Relaxed structures from a DFT study of an O vacancy near the interface of amorphous HfO2 on amorphous InGa3Zn2O8

They can include metastable forms and reference structures, such as a clean host or a free molecule. Learned potentials proposed many of the starting structures, and made any amorphous part.

A periodic cell (Ga60Hf80In20O319Zn40, charge +1, net moment 1 μB), relaxed in HSE06:
519
Lattice="11 11 0 -11 11 0 0 0 25.96" pbc="T T T"
O 6.204 8.448 0.038
O -5.799 14.473 0.006
Ga 0.744 4.818 0.148
O -4.788 8.557 0.235
O 0.664 12.381 0.332
O 0.544 1.337 0.421
Ga 1.759 9.365 0.543
Ga -9.27 9.398 0.611
O 4.251 10.974 0.639
O 4.372 5.929 0.727
O -6.557 11.044 0.705
Ga 0.876 15.498 0.758
O 4.517 16.778 0.792
O -0.865 5.897 0.939
O 0.275 8.227 0.874
O -7.615 8.517 0.944
O 3.375 8.483 0.873
O 0.238 19.293 0.929
O -2.907 10.628 0.983
Zn 4.653 12.888 1.011
Zn -6.424 12.985 1.006
In -1.496 13.442 1.023
O -0.713 16.855 0.985
In -1.309 2.393 1.087
O 7.745 10.013 1.216
O -3.85 16.675 1.548
O 1.704 5.53 1.595
Zn -4.071 11.916 1.65
O 1.806 16.817 1.613
O -3.833 5.779 1.69
Zn 6.971 7.751 1.699
Zn 7.234 11.847 1.663
Zn -4.055 7.761 1.891
In 9.714 9.744 1.875
In -1.124 9.904 1.899
Zn -5.456 15.519 1.879
Ga 4.494 9.716 2.037
O -9.947 10.428 2.015
O 1.155 10.366 1.975
Ga -6.522 9.739 2.109
Ga 1.174 12.321 2.147
Zn 5.64 15.542 2.086
Ga 0.427 6.79 2.217
Ga -9.678 12.311 2.183
O 3.068 12.877 2.245
O -7.939 13.023 2.237
O 6.125 13.596 2.168
O -2.196 8.067 2.345
O -4.9 13.493 2.335
O 0.757 14.332 2.318
Ga 0.465 17.913 2.277
O -2.162 18.728 2.348
O 0.536 3.059 2.401
In 3.396 6.781 2.429
Ga -2.161 5.5 2.539
O 9.322 11.835 2.48
O -0.873 11.995 2.48
Ga -2.15 16.632 2.486
In 3.413 17.712 2.538
O -2.165 3.651 2.553
O -2.059 14.743 2.596
Zn 2.53 3.871 2.679
O 5.217 8.013 2.818
O -5.831 8.015 2.909
O 5.773 10.991 2.936
O -5.158 10.864 2.979
O 1.653 7.828 3.107
O 1.705 18.953 3.159
O 4.161 4.887 3.305
Zn 2.926 14.382 3.394
O -0.495 5.807 3.511
O 3.424 9.989 3.542
O -7.62 10.209 3.516
O 4.24 15.89 3.499
Zn 7.486 13.793 3.634
Zn -3.471 13.948 3.612
O -0.434 16.919 3.576
Ga 1.554 9.641 3.745
Zn 4.008 11.827 3.721
Zn -6.915 12.042 3.706
Ga -9.448 9.721 3.759
Ga 0.117 4.086 3.908
Ga 0.221 15.226 3.897
O -0.698 9.657 4.029
O -0.831 20.615 3.992
O -9.879 11.764 4.126
O -2.9 6.086 4.241
O 1.275 11.751 4.155
O -2.889 17.011 4.254
In -1.986 7.98 4.479
Ga -4.219 10.606 4.504
Ga 6.704 10.61 4.451
In 10.034 11.771 4.515
In -2.033 18.913 4.501
O 1.841 4.331 4.558
In -0.827 11.82 4.583
Ga 5.387 7.837 4.684
O 7.023 8.857 4.739
O 1.896 15.39 4.74
O 3.461 6.896 4.841
Ga -5.604 7.879 4.764
O -3.946 8.843 4.798
O -2.92 11.92 4.893
O 7.962 11.951 4.928
O 3.435 17.988 4.908
O -0.798 2.972 5.038
O -0.636 14.014 5.005
Ga 3.45 5.042 5.124
O 3.656 13.104 5.11
O 6.608 14.573 5.104
O -4.358 14.517 5.163
O -7.334 12.977 5.279
Ga 3.501 16.189 5.296
Ga -3.807 5.212 5.545
O 1.607 9.26 5.59
Ga -3.805 16.179 5.562
O 1.585 20.372 5.617
O -5.189 6.396 5.742
O 5.857 6.403 5.709
O 5.777 11.256 5.92
O -5.123 11.281 5.952
In -9.105 12.245 6.037
Ga 2.75 7.986 6.128
In 1.95 12.299 6.054
Zn 5.061 13.927 6.146
Zn -5.949 13.902 6.189
Ga 2.738 19.112 6.173
O -1.275 7.886 6.426
O -6.434 8.72 6.378
O 4.549 8.655 6.351
O -1.301 18.894 6.445
O -0.246 0.335 6.565
O -0.16 11.335 6.601
Zn 0.006 9.311 6.678
Ga 7.382 12.084 6.745
Ga -3.532 12.151 6.72
Zn -0.05 20.336 6.679
Ga -0.575 3.397 6.806
O 4.043 4.529 6.814
Ga -0.518 14.433 6.783
O 4.078 15.52 6.906
Ga 4.734 10.336 7.098
Ga -6.238 10.42 7.11
O 1.028 2.634 7.322
O -0.476 5.141 7.291
O -3.072 5.203 7.259
O 1.072 13.665 7.335
O -3.05 16.198 7.268
O -0.453 16.162 7.312
Zn -5.329 7.245 7.442
Zn 5.657 7.219 7.404
O -7.959 11.023 7.394
O 3.046 11.04 7.373
O -1.902 13.35 7.521
O -1.944 2.344 7.572
Ga -1.879 6.618 7.612
O -4.676 13.323 7.578
O 6.285 13.315 7.56
Ga -1.877 17.617 7.628
O 2.045 7.385 7.704
O 2.067 18.424 7.724
O -2.697 10.792 7.758
O 8.272 10.765 7.758
O 7.394 7.641 8.227
O -3.581 7.665 8.212
Ga -1.101 11.676 8.188
Ga 9.861 11.675 8.187
Zn 0.923 5.866 8.276
Zn 0.936 16.906 8.3
O -5.206 10.413 8.607
O 5.784 10.398 8.575
In -3.332 3.613 8.668
O 0.435 9.772 8.652
In -3.306 14.618 8.665
O 0.424 20.793 8.651
Ga 4.204 4.668 8.759
Ga -3.54 9.432 8.832
Ga 7.439 9.41 8.84
Ga 4.21 15.669 8.829
O 4.542 6.646 8.886
O -6.438 6.668 8.919
Ga -8.796 10.343 8.899
Ga 2.205 10.341 8.879
Zn 1.773 2.664 9.023
Zn 1.788 13.657 9.041
O -7.232 13.878 9.145
O -0.798 6.893 9.207
Zn -5.512 12.546 9.188
Zn 5.47 12.512 9.178
O 3.782 13.863 9.178
O -0.795 17.909 9.214
Ga 2.848 7.378 9.438
O 3.463 9.172 9.543
O -4.987 15.634 9.548
Ga 2.869 18.401 9.462
O 2.367 5.449 9.599
O -7.533 9.191 9.585
O 6.02 15.639 9.597
O 2.395 16.461 9.61
Ga -0.263 8.676 10.002
O -9.048 11.784 9.967
O 1.966 11.77 9.965
O -1.083 12.008 10.014
O 9.884 11.991 10.016
Ga -0.271 19.699 10.004
O -2.039 9.337 10.103
O 8.942 9.325 10.104
O -3.804 13.07 10.08
O 7.166 13.064 10.086
In -4.672 6.65 10.214
In 6.324 6.635 10.181
O -2.142 4.164 10.437
O -2.123 15.169 10.428
O -4.566 8.836 10.464
O 6.418 8.832 10.468
O 1.354 7.815 10.604
O 1.351 18.832 10.595
Ga -1.441 5.864 10.673
Ga -6.12 9.895 10.67
Ga 4.85 9.862 10.676
Ga -1.436 16.875 10.677
O 1.107 3.15 10.76
O -6.157 11.715 10.777
O 4.841 11.677 10.773
O 1.139 14.145 10.771
Ga -2.68 11.947 10.994
Ga 8.296 11.949 11.009
Zn 0.491 11.433 11.117
Zn -10.531 11.459 11.112
O -2.839 6.871 11.161
In -7.684 12.99 11.199
In 3.342 12.986 11.204
O -2.852 17.86 11.157
Ga 1.838 4.798 11.406
Ga 1.866 15.801 11.417
Zn -3.734 14.485 11.558
Zn 7.24 14.491 11.561
O 3.526 4.004 11.704
O -0.032 5.327 11.705
Ga -3.037 8.822 11.653
Ga 7.951 8.814 11.658
O 3.562 15.012 11.698
O -0.01 16.328 11.677
O 0.101 9.585 11.836
O 0.094 20.604 11.832
O -5.898 6.669 11.894
O 5.1 6.651 11.865
In -0.723 3.155 12.046
In -0.7 14.145 12.01
O -3.312 10.698 12.176
O 7.698 10.691 12.2
O 4.498 9.332 12.377
O -6.459 9.379 12.382
Ga 4.731 5.039 12.523
Ga 1.152 8.019 12.492
O -2.606 13.103 12.48
O 8.362 13.109 12.498
Ga 4.745 16.051 12.549
Ga 1.148 19.04 12.477
O -0.014 1.291 12.805
O 2.112 6.304 12.831
O 0.022 12.289 12.804
O 2.127 17.324 12.809
O -8.184 11.941 12.916
O 2.851 11.945 12.925
O -4.765 15.104 12.974
O 6.25 15.122 13.006
Zn 5.701 8.041 13.178
Zn -5.285 8.073 13.188
O 1.27 3.712 13.344
O 7.603 8.248 13.344
O -3.382 8.266 13.344
O 1.307 14.737 13.321
O -0.386 7.405 13.431
Zn -0.583 10.404 13.449
O -0.396 18.412 13.384
Zn 10.401 10.415 13.453
Zn -7.556 10.213 13.608
Zn 3.457 10.205 13.625
O -1.292 4.2 13.834
O -1.267 15.198 13.783
Hf 0.261 5.511 13.888
Hf 0.268 16.531 13.851
O 2.115 19.614 14.044
Hf 1.561 1.923 14.094
O 2.123 8.598 14.058
Hf -3.573 11.788 14.06
Hf 7.433 11.796 14.088
Hf 1.591 12.957 14.07
O 4.312 5.226 14.373
O 4.312 16.236 14.392
Zn -2.054 7.501 14.507
Zn -2.071 18.461 14.495
Hf 3.193 6.91 14.712
O -2.06 10.672 14.685
O 8.947 10.678 14.719
O -5.258 13.013 14.701
O 5.756 13.024 14.719
Hf 3.197 17.929 14.697
O -6.054 7.924 14.968
O 4.939 7.92 14.964
O -10.436 10.804 15.042
O 0.546 10.756 15.048
Hf -5.247 15.002 15.037
Hf 5.748 15.011 15.068
O -4.854 10.597 15.255
O 6.135 10.607 15.268
O -2.506 13.122 15.291
O 8.485 13.123 15.345
O 1.685 16.68 15.342
O 1.676 5.67 15.385
O -7.686 10.547 15.52
O 3.317 10.565 15.524
O -7.965 13.41 15.486
O 3.067 13.45 15.47
O -0.901 5.923 15.645
O -3.653 16.035 15.588
O -0.908 16.944 15.587
O -3.663 5.035 15.653
O 0.44 13.174 15.726
O 0.403 2.197 15.753
Hf -1.848 4.072 15.834
Hf -1.838 15.069 15.772
O -3.002 7.902 16.137
Hf -1.035 11.832 16.059
Hf 9.959 11.84 16.102
Hf -6.388 11.956 16.08
Hf 4.605 11.98 16.09
O -3.034 18.895 16.121
Hf 1.589 9.44 16.157
Hf -9.417 9.458 16.153
Hf -4.811 8.833 16.417
Hf 6.176 8.839 16.418
O 2.748 7.674 16.605
O 2.729 18.674 16.596
O 0.023 8.082 16.743
O 0.02 19.098 16.681
O -5.568 14.96 17.041
O -0.002 15.122 17.002
Hf 0.706 17.2 17.049
Hf 1.835 2.965 17.14
O -0.04 4.083 17.091
Hf 0.682 6.166 17.097
Hf 1.858 13.995 17.11
O 5.413 14.939 17.071
O -0.912 10.363 17.461
O 10.147 10.359 17.466
O -5.476 7.147 17.56
O 5.518 7.131 17.552
O -5.056 12.176 17.577
O 5.91 12.169 17.617
Hf -1.853 8.467 17.745
O -2.503 15.264 17.686
Hf -1.85 19.487 17.698
O -2.539 4.227 17.763
Hf -4.144 5.549 17.847
O -1.44 12.839 17.805
Hf -4.104 16.573 17.792
O -1.464 1.78 17.898
O -6.047 9.675 17.902
O -3.506 9.653 17.908
O 7.503 9.691 17.88
O -8.854 10.089 17.905
O 2.132 10.127 17.88
O -7.486 12.857 17.866
O 3.483 12.872 17.868
O 2.183 4.792 18.019
O 4.961 9.634 17.951
O 2.192 15.822 18.001
Hf -7.272 8.046 18.431
Hf 3.725 7.999 18.435
O 1.047 12.8 18.524
O 1.091 1.761 18.557
O -2.722 17.844 18.639
O -2.742 6.803 18.689
Hf -5.721 13.799 18.768
Hf 5.239 13.795 18.82
Hf -0.86 14.653 18.846
Hf -0.93 3.586 18.938
O -0.231 5.711 18.95
O -0.195 16.787 18.883
O 1.682 7.448 18.979
O 1.71 18.523 18.994
Hf -4.578 10.921 19.183
Hf 6.37 10.896 19.201
Hf -0.904 11.431 19.189
Hf 10.042 11.332 19.255
Hf -8.31 11.49 19.296
Hf 2.622 11.518 19.306
O -4.76 15.644 19.458
O 6.174 15.643 19.502
O -0.838 19.492 19.51
O -0.858 8.397 19.567
O 3.853 6.355 19.663
O -4.06 13.062 19.708
O 3.868 17.396 19.656
O 6.873 13.03 19.797
Hf 1.769 5.548 19.926
Hf 1.791 16.628 19.914
O -6.357 11.92 19.965
O 4.562 11.929 19.977
O -7.708 9.413 20.092
O 3.231 9.355 20.07
O 0.758 10.733 20.139
O -2.606 10.798 20.08
O 8.32 10.756 20.11
O -10.229 10.805 20.23
O -2.061 15.577 20.182
O -1.092 13.091 20.333
O 0.736 14.926 20.331
O -1.09 1.995 20.429
O 0.754 3.822 20.352
O -2.095 4.479 20.355
O -6.76 14.432 20.436
Hf -1.521 17.563 20.418
Hf -1.546 6.483 20.457
Hf 1.001 8.727 20.458
O 4.169 14.46 20.461
Hf 1.02 19.773 20.492
O -4.847 9.765 20.899
O 6.081 9.752 20.945
Hf -3.443 14.437 21.033
O 2.269 12.632 21.128
Hf 4.686 5.32 21.24
O -8.577 12.555 21.156
Hf 7.451 14.319 21.224
Hf 4.678 16.342 21.247
O 0.401 6.76 21.269
O -2.94 7.706 21.321
O 0.426 17.849 21.254
O -3.019 18.674 21.264
Hf 0.58 2.159 21.508
Hf 0.473 13.339 21.559
O 2.643 5.543 21.765
Hf -2.878 9.65 21.757
Hf 8.019 9.603 21.793
O 2.646 16.66 21.761
Hf -6.614 9.096 21.888
Hf 4.316 9.051 21.864
O -0.813 20.369 21.946
O -4.426 4.967 22.04
O -5.74 7.231 22.015
O 5.233 7.182 22.023
O -0.775 9.51 22.022
Hf -6.773 13.006 21.994
Hf 4.11 13.029 22.017
O -4.417 15.915 21.996
O 2.243 8.416 22.13
O 2.29 19.509 22.16
O -4.682 13.124 22.353
O -1.909 16.753 22.38
O 4.14 10.979 22.503
O 6.114 13.206 22.489
O -1.911 5.78 22.584
O -6.657 11.006 22.606
O -2.147 13.91 22.584
O -2.404 2.785 22.829
O -6.733 14.898 22.937
Hf -3.771 17.646 22.934
Hf -3.811 6.732 22.96
O 4.148 15.01 22.959
O 0.461 3.346 23.111
Hf 1.581 6.749 23.067
O 0.482 14.55 23.139
Hf 1.607 17.826 23.11
O 0.42 0.838 23.252
O 0.371 12.008 23.259
O -3.888 8.824 23.385
O 8.569 10.768 23.437
O 7.175 8.634 23.502
O -2.44 11.058 23.48
Hf -1.347 4.242 23.743
Hf -0.461 21.084 23.706
Hf -0.189 10.139 23.781
Hf -3.458 12.82 23.825
Hf -1.319 15.437 23.817
O 0.403 8.179 24.009
O 4.222 8.955 23.996
O 3.124 12.731 24.023
O -6.674 8.971 24.082
O -7.789 12.741 24.099
O 0.486 19.309 24.151
O 0.162 16.872 24.267
O 3.049 6.368 24.388
Hf 7.007 13.248 24.375
O 0.209 5.761 24.482
O 5.766 5.946 24.472
O -5.254 6.062 24.508
Hf 3.888 10.878 24.545
O 3.081 17.427 24.464
Hf -7.034 10.902 24.647
O 6.008 11.348 24.644
Hf 1.252 2.084 24.689
Hf 1.251 13.283 24.671
O -2.506 17.247 24.723
Hf 4.002 4.518 24.791
O -2.731 6.922 24.816
O -4.711 11.462 24.805
Hf 4.071 15.528 24.848
O -3.021 4.023 24.901
O 1.825 10.262 24.903
O -2.95 14.477 24.909
Hf -3.536 9.823 25.128
Hf 7.433 9.943 25.118
O -8.951 10.451 25.117
O -1.473 9.396 25.224
Hf -0.882 7.356 25.34
Hf 4.618 7.457 25.321
O -1.585 20.224 25.299
O 2.203 3.808 25.439
Hf -6.429 7.491 25.429
O 5.37 14.052 25.436
Hf -0.829 18.247 25.373
O -0.425 3.466 25.496
O -0.355 14.585 25.576
O 2.321 14.833 25.604
Zn -3.876 16.043 25.672
Zn -3.786 5.522 25.764
O 8.139 12.396 25.863
